Relaxed crystal structures

Pr2(CN2)NBr (Cmmm), relaxed in HSE06:
{"group": "Cmmm", "cell": {"a": 9.635, "b": 13.502, "c": 3.928}, "sites": [["Pr", "4g", 0.2172, 0, 0], ["Pr", "4j", 0, 0.3641, 0.5], ["C", "4e", 0.25, 0.25, 0], ["N", "4h", 0.3461, 0, 0.5], ["N", "8p", 0.1723, 0.3217, 0], ["Br", "4j", 0, 0.1252, 0.5]]}

Ca(N3)2 (Fddd), relaxed in HSE06:
{"group": "Fddd", "origin": 2, "cell": {"a": 5.923, "b": 11.091, "c": 11.466}, "sites": [["Ca", "8a", 0.125, 0.125, 0.125], ["N", "16g", 0.125, 0.125, 0.4989], ["N", "32h", 0.0268, 0.3085, 0.9996]]}
